Relaxed crystal structures

Ca2Sb2O7 (Fd-3m), relaxed in HSEsol:
{"group": "Fd-3m", "origin": 2, "cell": {"a": 10.257}, "sites": [["Ca", "16c", 0, 0, 0], ["Sb", "16d", 0.5, 0.5, 0.5], ["O", "8a", 0.125, 0.125, 0.125], ["O", "48f", 0.4276, 0.125, 0.125]]}

Sr2Sb2O7 (Fd-3m), relaxed in HSEsol:
{"group": "Fd-3m", "origin": 2, "cell": {"a": 10.481}, "sites": [["Sr", "16c", 0, 0, 0], ["Sb", "16d", 0.5, 0.5, 0.5], ["O", "8a", 0.125, 0.125, 0.125], ["O", "48f", 0.4322, 0.125, 0.125]]}

Mg2As2O7 (Fd-3m), relaxed in HSEsol:
{"group": "Fd-3m", "origin": 2, "cell": {"a": 9.37}, "sites": [["Mg", "16c", 0, 0, 0], ["As", "16d", 0.5, 0.5, 0.5], ["O", "8a", 0.125, 0.125, 0.125], ["O", "48f", 0.4259, 0.125, 0.125]]}

Ca2Ta2O7 (Fd-3m), relaxed in HSEsol:
{"group": "Fd-3m", "origin": 2, "cell": {"a": 10.359}, "sites": [["Ca", "16c", 0, 0, 0], ["Ta", "16d", 0.5, 0.5, 0.5], ["O", "8a", 0.125, 0.125, 0.125], ["O", "48f", 0.4325, 0.125, 0.125]]}
